Relaxed structures from a DFT study of Cl substituting for Ni at the metastable form of the coincidence interface of Si-terminated NiSi2(111) with N-terminated TiN(111)

They can include metastable forms and reference structures, such as a clean host or a free molecule. Learned potentials proposed many of the starting structures, and made any amorphous part.

A periodic cell (ClN48Ni35Si72Ti36), relaxed in r2SCAN with the first 45 atoms held:
192
Lattice="9.52 3.2978 0 -7.616 6.5957 0 -0.0978 -0.2688 24.8727" pbc="T T T"
Ti 0.23 1.734 19.207
Ti 2.212 3.739 19.192
Ti -0.53 4.455 19.18
Ti 3.134 1.023 19.334
Ti -2.58 2.3 19.33
Ti -3.425 4.989 19.309
Ti -6.394 5.539 19.324
Ti 4.136 5.991 19.331
Ti 1.374 6.605 19.339
Ti 7.956 2.834 19.395
Ti 5.018 3.283 19.395
Ti -1.523 7.114 19.366
N 4.733 1.567 20.428
N 1.815 2.122 20.371
N -0.968 2.896 20.363
N 6.617 3.94 20.432
N 1.079 4.915 20.362
N 0.097 7.712 20.428
N 0.018 0.171 20.532
N 3.673 4.339 20.528
N -1.768 5.422 20.497
N -3.869 3.402 20.581
N -4.79 5.954 20.581
N 2.978 7.175 20.591
Si -5.063 4.414 21.464
Si 0.92 1.249 21.676
Si -1.271 4.122 21.666
Si 2.285 4.577 21.665
Si 6.45 4.294 22.107
Si 0.495 7.688 22.103
Si -3.096 7.839 22.106
Ni -3.22 3.271 22.644
Ni -4.995 6.576 22.648
Ni 2.54 6.683 22.647
Ni 0.652 3.313 22.863
Ni 8.339 3.252 22.881
Ni 4.474 3.402 22.885
Ni -1.339 6.583 22.905
Si -1.232 2.18 23.397
Si 2.574 2.246 23.407
Si 0.606 5.511 23.41
Si 6.363 2.216 23.459
Si -3.17 5.428 23.485
Si 4.391 5.565 23.486
Si 2.633 8.836 23.491
Si -3.109 3.531 0.072
Si -4.942 6.815 0.074
Si 2.649 6.874 0.072
Si 0.735 3.53 0.202
Si 8.412 3.534 0.21
Si 4.52 3.575 0.211
Si -1.187 6.786 0.228
Ni -1.222 2.436 0.925
Ni 2.66 2.385 0.922
Ni 6.458 2.437 0.92
Ni 0.779 5.757 0.93
Ni -3.101 5.694 0.972
Ni 4.523 5.762 0.965
Ni 2.693 9.025 0.971
Si 0.726 1.338 1.663
Si -4.975 4.612 1.746
Si -1.158 4.629 1.66
Si 2.645 4.603 1.685
Si 6.417 4.629 1.714
Si -3.058 7.903 1.701
Si 0.758 7.937 1.697
Si -1.215 2.384 3.248
Si 2.649 2.368 3.242
Si 0.741 5.695 3.248
Si 6.448 2.389 3.259
Si -3.106 5.671 3.268
Si 4.524 5.686 3.265
Si 2.653 8.978 3.267
Ni 0.71 1.302 3.971
Ni 2.636 4.548 4.01
Ni -1.181 4.597 3.962
Ni -3.055 7.868 4.038
Ni 0.744 7.891 4.031
Ni -4.992 4.555 4.073
Ni 6.404 4.569 4.069
Si -5.001 6.777 4.741
Si -3.07 3.479 4.807
Si 0.702 3.483 4.761
Si 8.34 3.492 4.801
Si 2.627 6.735 4.818
Si -1.151 6.768 4.805
Si 4.514 3.446 4.873
Si 0.702 1.255 6.303
Si -1.206 4.552 6.3
Si -5.009 4.49 6.376
Si 2.604 4.503 6.359
Si 6.392 4.52 6.408
Si -3.066 7.812 6.377
Si 0.749 7.843 6.362
Ni 0.64 3.459 7.038
Ni -5.028 6.69 6.995
Ni -3.081 3.443 7.12
Ni 8.337 3.47 7.108
Ni -1.116 6.708 7.116
Ni 2.61 6.667 7.133
Ni 4.449 3.366 7.239
Si -3.062 5.672 7.841
Si 2.435 2.262 7.931
Si 6.493 2.298 7.915
Si 4.534 5.628 7.918
Si 2.604 8.868 7.859
Si -1.195 2.349 7.988
Si 0.764 5.591 8.029
Si -4.982 6.697 9.3
Si 0.644 3.46 9.388
Si -2.852 3.644 9.518
Si 4.993 3.623 9.499
Si -0.929 6.71 9.521
Si 8.514 3.516 9.551
Si 2.708 6.573 9.56
Ni 1.001 1.374 10.115
Ni -3 5.947 10.097
Ni 2.681 8.791 10.132
Ni 6.681 2.301 10.163
Ni 4.847 5.733 10.161
Ni -1.178 2.437 10.355
Ni 0.858 5.458 10.393
Si -4.772 4.63 10.613
Cl 3.443 2.749 10.749
Si 6.653 4.334 11.315
Si -1.369 4.881 11.343
Si 0.66 7.682 11.302
Si -2.575 7.841 11.365
Si 0.235 1.759 12.207
Si 1.987 4.213 12.173
Si -6.268 5.587 12.285
Si 4.225 6.135 12.281
N 1.749 2.505 12.905
N 4.788 1.605 13.046
N 3.601 4.605 13.003
N -1.796 5.386 13.015
N 0.165 7.719 13.034
N 0.172 0.14 13.065
N 6.644 3.934 13.056
N 3.004 7.259 13.09
N -0.872 2.679 13.237
N -4.862 6.073 13.223
N -3.917 3.267 13.259
N 1.001 4.998 13.349
Ti 6.367 2.202 14.19
Ti 3.528 2.757 14.232
Ti -2.242 3.814 14.199
Ti -0.308 6.094 14.208
Ti -3.194 6.573 14.173
Ti -1.34 1.09 14.339
Ti 0.6 3.366 14.439
Ti 5.418 4.894 14.363
Ti 1.551 8.291 14.368
Ti 1.633 0.614 14.482
Ti -5.022 4.444 14.491
Ti 2.525 5.598 14.495
N 3.24 1.123 15.535
N 5.075 3.274 15.529
N -0.652 4.443 15.549
N -1.571 7.166 15.484
N 0.308 1.675 15.596
N -2.556 2.197 15.558
N 7.919 2.766 15.56
N 2.261 3.867 15.573
N -3.433 4.968 15.551
N -6.343 5.555 15.624
N 4.134 6.063 15.642
N 1.256 6.672 15.595
Ti 0.008 0.03 16.831
Ti 4.77 1.655 16.77
Ti 1.942 2.222 16.8
Ti -0.959 2.746 16.791
Ti -3.815 3.304 16.825
Ti 6.646 3.843 16.823
Ti 3.826 4.42 16.826
Ti 0.965 5.004 16.805
Ti -1.904 5.519 16.755
Ti -4.706 6.068 16.819
Ti 0.033 7.737 16.827
Ti 2.875 7.222 16.871
N 1.587 0.56 18.034
N 3.531 2.711 18.047
N 0.639 3.316 17.963
N -2.214 3.892 18.018
N 2.574 5.517 18.037
N -0.284 6.111 18.042
N -1.33 1.121 18.057
N 6.349 2.211 18.114
N -5.054 4.427 18.086
N 5.394 4.937 18.084
N -3.131 6.612 18.066
N 1.578 8.289 18.096

A periodic cell (ClN48Ni35Si72Ti36), relaxed in r2SCAN with the first 45 atoms held:
192
Lattice="9.52 3.2978 0 -7.616 6.5957 0 -0.0978 -0.2688 24.8727" pbc="T T T"
Ti 0.23 1.734 19.207
Ti 2.212 3.739 19.192
Ti -0.53 4.455 19.18
Ti 3.134 1.023 19.334
Ti -2.58 2.3 19.33
Ti -3.425 4.989 19.309
Ti -6.394 5.539 19.324
Ti 4.136 5.991 19.331
Ti 1.374 6.605 19.339
Ti 7.956 2.834 19.395
Ti 5.018 3.283 19.395
Ti -1.523 7.114 19.366
N 4.733 1.567 20.428
N 1.815 2.122 20.371
N -0.968 2.896 20.363
N 6.617 3.94 20.432
N 1.079 4.915 20.362
N 0.097 7.712 20.428
N 0.018 0.171 20.532
N 3.673 4.339 20.528
N -1.768 5.422 20.497
N -3.869 3.402 20.581
N -4.79 5.954 20.581
N 2.978 7.175 20.591
Si -5.063 4.414 21.464
Si 0.92 1.249 21.676
Si -1.271 4.122 21.666
Si 2.285 4.577 21.665
Si 6.45 4.294 22.107
Si 0.495 7.688 22.103
Si -3.096 7.839 22.106
Ni -3.22 3.271 22.644
Ni -4.995 6.576 22.648
Ni 2.54 6.683 22.647
Ni 0.652 3.313 22.863
Ni 8.339 3.252 22.881
Ni 4.474 3.402 22.885
Ni -1.339 6.583 22.905
Si -1.232 2.18 23.397
Si 2.574 2.246 23.407
Si 0.606 5.511 23.41
Si 6.363 2.216 23.459
Si -3.17 5.428 23.485
Si 4.391 5.565 23.486
Si 2.633 8.836 23.491
Si -3.087 3.573 0.066
Si -4.925 6.858 0.07
Si 2.664 6.923 0.072
Si 0.76 3.586 0.191
Si 4.538 3.638 0.211
Si 8.436 3.584 0.209
Si -1.177 6.84 0.225
Ni 2.675 2.443 0.912
Ni -1.184 2.498 0.902
Ni 6.471 2.495 0.914
Ni 0.785 5.813 0.91
Ni -3.078 5.739 0.973
Ni 4.544 5.836 0.966
Ni 2.724 9.079 0.984
Si 2.661 4.674 1.648
Si 0.75 1.399 1.664
Si -1.134 4.685 1.662
Si 6.454 4.705 1.676
Si -3.048 7.959 1.677
Si 0.781 7.996 1.671
Si -4.944 4.682 1.783
Si -1.153 2.494 3.221
Si 2.67 2.475 3.228
Si 6.48 2.492 3.24
Si 0.775 5.797 3.223
Si -3.062 5.769 3.272
Si 4.575 5.813 3.263
Si 2.707 9.073 3.283
Ni 2.672 4.678 3.947
Ni 0.746 1.402 3.979
Ni -1.126 4.693 3.973
Ni 6.477 4.699 3.997
Ni -3.044 7.973 3.996
Ni 0.779 7.988 3.984
Ni -4.923 4.674 4.149
Si 0.774 3.594 4.75
Si 4.575 3.591 4.742
Si -2.994 3.578 4.845
Si 8.379 3.587 4.767
Si -4.97 6.908 4.809
Si -1.127 6.89 4.75
Si 2.661 6.86 4.798
Si 0.736 1.405 6.327
Si -1.096 4.705 6.313
Si 2.683 4.677 6.286
Si 6.498 4.68 6.332
Si -3.063 7.998 6.322
Si 0.794 7.972 6.315
Si -4.925 4.679 6.456
Ni 0.798 3.626 7.021
Ni 4.583 3.592 7.014
Ni -1.116 6.907 7.03
Ni 8.371 3.553 7.052
Ni 2.668 6.829 7.103
Ni -4.993 6.928 7.117
Ni -2.902 3.548 7.18
Si -3.038 5.876 7.818
Si 6.451 2.514 7.864
Si 2.664 2.571 7.932
Si 4.573 5.742 7.868
Si 0.725 5.791 7.941
Si 2.623 9.031 7.911
Si -0.931 2.376 8.052
Si 4.475 3.637 9.399
Si 0.746 3.702 9.432
Si -3.232 3.814 9.352
Si -1.283 7.013 9.369
Si 8.264 3.483 9.49
Si 2.46 6.757 9.54
Si -5.249 7.131 9.529
Ni -3.236 6.087 10.05
Ni 0.351 1.587 10.082
Ni 6.353 2.517 10.12
Ni 4.527 5.801 10.128
Ni 2.625 2.733 10.232
Ni 0.409 5.795 10.212
Ni 2.464 8.936 10.181
Si -5.001 4.781 10.552
Cl -2.041 3.164 11.014
Si 4.471 1.591 11.23
Si 0.432 7.875 11.241
Si -1.531 5.414 11.394
Si 6.102 4.182 11.472
Si 2.233 3.847 12.2
Si 0.318 1.67 12.262
Si -6.302 5.522 12.344
Si 4.223 6.128 12.284
N 4.687 1.641 13.008
N 0.109 7.753 13.011
N 0.157 0.072 13.127
N 1.82 2.296 13.13
N 6.597 3.925 13.112
N 3.696 4.528 13.056
N 1.086 4.866 13.148
N -1.857 5.445 13.083
N 2.986 7.21 13.115
N -0.831 2.625 13.227
N -3.936 3.262 13.285
N -4.883 6.04 13.257
Ti 6.34 2.154 14.177
Ti -2.233 3.796 14.225
Ti -0.248 6.053 14.164
Ti -3.188 6.59 14.159
Ti -1.352 1.067 14.339
Ti 3.537 2.716 14.343
Ti 0.602 3.354 14.417
Ti 5.381 4.905 14.415
Ti 2.512 5.551 14.444
Ti 1.529 8.263 14.376
Ti 1.636 0.616 14.5
Ti -5.026 4.436 14.513
N -0.651 4.433 15.524
N -1.568 7.142 15.462
N 3.24 1.095 15.573
N 0.296 1.656 15.611
N -2.556 2.193 15.568
N 7.905 2.748 15.559
N 5.082 3.26 15.565
N 2.248 3.855 15.589
N -3.437 4.955 15.557
N -6.361 5.528 15.641
N 4.115 6.048 15.649
N 1.252 6.639 15.566
Ti -1.904 5.51 16.736
Ti 0.003 0.005 16.848
Ti 4.769 1.638 16.803
Ti 1.932 2.209 16.819
Ti -0.964 2.745 16.791
Ti -3.819 3.285 16.841
Ti 6.644 3.835 16.833
Ti 3.82 4.413 16.848
Ti 0.952 4.991 16.783
Ti -4.716 6.055 16.837
Ti 0.024 7.718 16.807
Ti 2.857 7.185 16.859
N 1.579 0.55 18.041
N 0.633 3.316 17.966
N -2.218 3.889 18.017
N 2.561 5.502 18.041
N -0.284 6.102 18.036
N -1.327 1.12 18.056
N 6.354 2.201 18.116
N 3.531 2.7 18.057
N -5.066 4.412 18.085
N 5.391 4.93 18.093
N -3.129 6.601 18.071
N 1.572 8.276 18.093

A periodic cell (ClN48Ni35Si72Ti36), relaxed in r2SCAN with the first 45 atoms held:
192
Lattice="9.52 3.2978 0 -7.616 6.5957 0 -0.0978 -0.2688 24.8727" pbc="T T T"
Ti 0.23 1.734 19.207
Ti 2.212 3.739 19.192
Ti -0.53 4.455 19.18
Ti 3.134 1.023 19.334
Ti -2.58 2.3 19.33
Ti -3.425 4.989 19.309
Ti -6.394 5.539 19.324
Ti 4.136 5.991 19.331
Ti 1.374 6.605 19.339
Ti 7.956 2.834 19.395
Ti 5.018 3.283 19.395
Ti -1.523 7.114 19.366
N 4.733 1.567 20.428
N 1.815 2.122 20.371
N -0.968 2.896 20.363
N 6.617 3.94 20.432
N 1.079 4.915 20.362
N 0.097 7.712 20.428
N 0.018 0.171 20.532
N 3.673 4.339 20.528
N -1.768 5.422 20.497
N -3.869 3.402 20.581
N -4.79 5.954 20.581
N 2.978 7.175 20.591
Si -5.063 4.414 21.464
Si 0.92 1.249 21.676
Si -1.271 4.122 21.666
Si 2.285 4.577 21.665
Si 6.45 4.294 22.107
Si 0.495 7.688 22.103
Si -3.096 7.839 22.106
Ni -3.22 3.271 22.644
Ni -4.995 6.576 22.648
Ni 2.54 6.683 22.647
Ni 0.652 3.313 22.863
Ni 8.339 3.252 22.881
Ni 4.474 3.402 22.885
Ni -1.339 6.583 22.905
Si -1.232 2.18 23.397
Si 2.574 2.246 23.407
Si 0.606 5.511 23.41
Si 6.363 2.216 23.459
Si -3.17 5.428 23.485
Si 4.391 5.565 23.486
Si 2.633 8.836 23.491
Si -3.118 3.609 0.072
Si -4.947 6.903 0.071
Si 2.645 6.96 0.071
Si 0.726 3.643 0.192
Si 8.406 3.634 0.202
Si 4.505 3.68 0.209
Si -1.197 6.885 0.225
Ni -1.215 2.546 0.902
Ni 2.633 2.505 0.916
Ni 6.446 2.547 0.898
Ni 0.763 5.869 0.93
Ni -3.102 5.789 0.969
Ni 4.506 5.871 0.971
Ni 2.689 9.134 0.96
Si 0.715 1.449 1.661
Si -4.986 4.736 1.744
Si -1.16 4.735 1.661
Si 2.625 4.731 1.69
Si 6.418 4.756 1.672
Si -3.079 8.024 1.651
Si 0.751 8.06 1.669
Si -1.209 2.576 3.222
Si 2.606 2.579 3.235
Si 6.426 2.592 3.223
Si 0.724 5.897 3.248
Si -3.11 5.862 3.26
Si 4.505 5.894 3.272
Si 2.646 9.161 3.251
Ni 0.689 1.477 3.969
Ni -1.18 4.777 3.972
Ni 2.601 4.782 4.034
Ni 6.413 4.79 3.992
Ni -3.098 8.09 3.95
Ni 0.72 8.109 3.977
Ni -4.999 4.772 4.073
Si -5.007 6.994 4.741
Si -1.184 6.995 4.697
Si -3.087 3.69 4.794
Si 0.701 3.665 4.78
Si 4.517 3.692 4.768
Si 8.31 3.697 4.788
Si 2.595 7.003 4.834
Si 0.686 1.473 6.312
Si 4.521 1.536 6.267
Si -1.171 4.805 6.314
Si 6.391 4.842 6.326
Si 0.709 8.13 6.337
Si -5.026 4.81 6.398
Si 2.589 4.845 6.405
Ni -1.203 7.019 6.933
Ni -4.983 7.044 7.003
Ni -3.078 3.728 7.088
Ni 0.684 3.659 7.068
Ni 4.527 3.73 7.064
Ni 8.267 3.739 7.081
Ni 2.577 7.062 7.121
Si 2.655 2.623 7.832
Si -3.086 5.939 7.769
Si 6.406 2.573 7.859
Si 0.677 5.886 7.935
Si 4.501 5.936 7.906
Si -1.247 2.605 7.959
Si -6.884 6.047 8.046
Si -1.285 6.97 9.242
Si 0.696 3.418 9.397
Si 8.135 3.804 9.448
Si -4.977 7.04 9.363
Si -3.032 3.69 9.482
Si 4.577 3.652 9.475
Ni -3.122 5.953 10.024
Ni 0.647 1.148 10.081
Ni 6.39 2.475 10.123
Ni 2.718 2.584 10.126
Ni 0.211 5.533 10.158
Ni 4.598 5.836 10.158
Si 2.481 4.933 10.293
Ni -1.278 2.658 10.359
Si -4.991 4.816 10.414
Cl 1.773 7.956 10.63
Si -3.046 8.049 11.213
Si 6.485 4.435 11.326
Si -1.614 5.038 11.406
Si -0.152 7.526 11.422
Si 0.311 1.68 12.195
Si 2.199 3.95 12.328
Si -6.154 5.505 12.298
Si 4.212 6.065 12.294
N 0.227 0.037 12.993
N 4.706 1.609 13.001
N 1.814 2.341 13.036
N 6.635 3.924 13.052
N 3.709 4.514 13.13
N -1.856 5.385 13.099
N 3.036 7.208 13.104
N 0.031 7.667 13.123
N -0.832 2.613 13.182
N -3.915 3.238 13.243
N 1.059 4.888 13.271
N -4.818 6.03 13.288
Ti 6.321 2.176 14.202
Ti -2.237 3.752 14.202
Ti -0.278 6.003 14.249
Ti -3.169 6.566 14.175
Ti -1.343 1.041 14.304
Ti 3.562 2.702 14.324
Ti 1.551 8.256 14.335
Ti 0.587 3.308 14.445
Ti 5.416 4.871 14.383
Ti 1.64 0.588 14.473
Ti -5.002 4.411 14.514
Ti 2.52 5.552 14.505
N 7.921 2.732 15.547
N -0.65 4.403 15.545
N -1.567 7.136 15.494
N 3.241 1.085 15.565
N 0.306 1.633 15.595
N -2.542 2.167 15.557
N 5.085 3.25 15.564
N 2.254 3.84 15.599
N -3.423 4.936 15.564
N -6.351 5.516 15.622
N 1.258 6.642 15.584
N 4.137 6.036 15.653
Ti 0.012 0.005 16.828
Ti 4.775 1.627 16.808
Ti 1.938 2.198 16.814
Ti -0.952 2.728 16.784
Ti -3.814 3.276 16.846
Ti 6.654 3.822 16.82
Ti 3.837 4.397 16.842
Ti 0.963 4.98 16.805
Ti -1.905 5.488 16.757
Ti -4.713 6.044 16.832
Ti 0.035 7.71 16.811
Ti 2.862 7.191 16.866
N 1.582 0.546 18.037
N 0.637 3.305 17.969
N -2.213 3.876 18.021
N 2.569 5.501 18.04
N -0.281 6.1 18.041
N -1.323 1.108 18.055
N 6.354 2.198 18.115
N 3.531 2.694 18.057
N -5.058 4.407 18.084
N 5.398 4.921 18.093
N -3.128 6.596 18.072
N 1.577 8.278 18.093

A periodic cell (N48Ni36Si72Ti36), relaxed in r2SCAN with the first 45 atoms held:
192
Lattice="9.52 3.2978 0 -7.616 6.5957 0 -0.0978 -0.2688 24.8727" pbc="T T T"
Ti 0.23 1.734 19.207
Ti 2.212 3.739 19.192
Ti -0.53 4.455 19.18
Ti 3.134 1.023 19.334
Ti -2.58 2.3 19.33
Ti -3.425 4.989 19.309
Ti -6.394 5.539 19.324
Ti 4.136 5.991 19.331
Ti 1.374 6.605 19.339
Ti 7.956 2.834 19.395
Ti 5.018 3.283 19.395
Ti -1.523 7.114 19.366
N 4.733 1.567 20.428
N 1.815 2.122 20.371
N -0.968 2.896 20.363
N 6.617 3.94 20.432
N 1.079 4.915 20.362
N 0.097 7.712 20.428
N 0.018 0.171 20.532
N 3.673 4.339 20.528
N -1.768 5.422 20.497
N -3.869 3.402 20.581
N -4.79 5.954 20.581
N 2.978 7.175 20.591
Si -5.063 4.414 21.464
Si 0.92 1.249 21.676
Si -1.271 4.122 21.666
Si 2.285 4.577 21.665
Si 6.45 4.294 22.107
Si 0.495 7.688 22.103
Si -3.096 7.839 22.106
Ni -3.22 3.271 22.644
Ni -4.995 6.576 22.648
Ni 2.54 6.683 22.647
Ni 0.652 3.313 22.863
Ni 8.339 3.252 22.881
Ni 4.474 3.402 22.885
Ni -1.339 6.583 22.905
Si -1.232 2.18 23.397
Si 2.574 2.246 23.407
Si 0.606 5.511 23.41
Si 6.363 2.216 23.459
Si -3.17 5.428 23.485
Si 4.391 5.565 23.486
Si 2.633 8.836 23.491
Si -3.097 3.574 0.076
Si -4.932 6.856 0.077
Si 2.66 6.925 0.079
Si 0.753 3.593 0.2
Si 4.526 3.636 0.216
Si 8.425 3.591 0.214
Si -1.178 6.841 0.23
Ni 2.664 2.439 0.921
Ni -1.192 2.504 0.92
Ni 6.463 2.496 0.92
Ni 0.785 5.823 0.936
Ni -3.079 5.743 0.981
Ni 4.531 5.829 0.986
Ni 2.705 9.085 0.988
Si 0.738 1.401 1.685
Si -1.136 4.691 1.682
Si 2.649 4.664 1.681
Si 6.445 4.703 1.693
Si -3.053 7.965 1.694
Si 0.768 8.006 1.702
Si -4.958 4.689 1.77
Si -1.167 2.499 3.248
Si 2.655 2.47 3.247
Si 6.461 2.503 3.258
Si -3.068 5.778 3.284
Si 0.764 5.812 3.258
Si 4.549 5.81 3.289
Si 2.677 9.082 3.292
Ni 0.731 1.4 4.007
Ni -1.134 4.704 4
Ni 2.645 4.659 3.998
Ni 6.46 4.703 4.02
Ni -3.054 7.983 4.022
Ni 0.748 8.014 4.036
Ni -4.95 4.693 4.116
Si -3.027 3.598 4.825
Si 0.743 3.584 4.815
Si 4.564 3.594 4.79
Si 8.359 3.61 4.832
Si -4.977 6.908 4.819
Si -1.143 6.895 4.801
Si 2.644 6.866 4.791
Si 0.73 1.382 6.376
Si -4.966 4.691 6.44
Si -1.12 4.713 6.359
Si 2.641 4.672 6.366
Si 6.468 4.711 6.371
Si -3.047 7.995 6.358
Si 0.772 7.994 6.4
Ni 2.654 6.836 7.038
Ni -2.994 3.606 7.118
Ni 0.727 3.573 7.112
Ni 4.584 3.594 7.074
Ni 8.357 3.615 7.137
Ni -4.973 6.926 7.114
Ni -1.141 6.893 7.089
Si 2.672 2.541 7.897
Si 6.484 2.483 7.914
Si -3.053 5.828 7.857
Si 4.576 5.8 7.913
Si 2.662 9.002 7.95
Si -1.149 2.468 8.048
Si 0.763 5.801 7.987
Si 0.632 3.592 9.487
Si 4.645 3.614 9.465
Si -2.983 3.732 9.492
Si -1.266 6.916 9.512
Si -5.053 7.098 9.533
Si 8.297 3.611 9.614
Ni -3.232 5.948 10.085
Ni 0.68 1.42 10.206
Ni 6.441 2.459 10.158
Ni 2.712 2.781 10.164
Ni 0.489 5.744 10.246
Ni 4.768 5.76 10.191
Ni 2.45 8.88 10.199
Si -5.075 4.672 10.331
Si 2.623 5.093 10.252
Ni -1.337 2.614 10.408
Si 4.56 1.523 11.19
Si 6.507 4.413 11.342
Si -1.518 4.991 11.295
Si 0.494 7.842 11.26
Si 0.25 1.719 12.269
Si 2.218 3.909 12.284
Si -6.323 5.546 12.285
Si 4.208 6.085 12.285
N 4.695 1.633 12.97
N -1.838 5.385 13.001
N 0.124 7.729 13.01
N 0.141 0.098 13.112
N 1.795 2.334 13.086
N 6.638 3.942 13.071
N 3.705 4.523 13.115
N 3.004 7.211 13.079
N -0.866 2.656 13.238
N -3.93 3.253 13.249
N 1.069 4.879 13.211
N -4.894 6.037 13.199
Ti 6.337 2.17 14.141
Ti -0.283 6.054 14.122
Ti -3.183 6.57 14.109
Ti -2.25 3.793 14.181
Ti -1.353 1.062 14.345
Ti 3.558 2.706 14.319
Ti 5.407 4.882 14.381
Ti 1.54 8.272 14.362
Ti 1.642 0.61 14.469
Ti 0.587 3.346 14.457
Ti -5.027 4.435 14.479
Ti 2.509 5.565 14.476
N -1.568 7.141 15.43
N 3.245 1.091 15.549
N 5.088 3.257 15.549
N -0.655 4.437 15.524
N -3.438 4.957 15.532
N 0.305 1.654 15.607
N -2.555 2.192 15.563
N 7.906 2.743 15.553
N 2.254 3.854 15.592
N -6.355 5.529 15.621
N 4.125 6.051 15.639
N 1.245 6.644 15.565
Ti -1.906 5.507 16.722
Ti 0.01 0.013 16.836
Ti 4.774 1.635 16.782
Ti 1.936 2.207 16.814
Ti -0.966 2.743 16.795
Ti -3.819 3.292 16.829
Ti 6.644 3.831 16.83
Ti 3.824 4.411 16.837
Ti 0.957 4.997 16.795
Ti -4.715 6.055 16.814
Ti 0.029 7.716 16.799
Ti 2.865 7.198 16.862
N 1.584 0.55 18.036
N 3.534 2.7 18.049
N 0.637 3.314 17.965
N -2.219 3.891 18.013
N 2.566 5.507 18.037
N -0.288 6.103 18.034
N -1.327 1.116 18.055
N 6.351 2.2 18.111
N -5.062 4.417 18.08
N 5.394 4.932 18.087
N -3.131 6.601 18.061
N 1.573 8.278 18.088
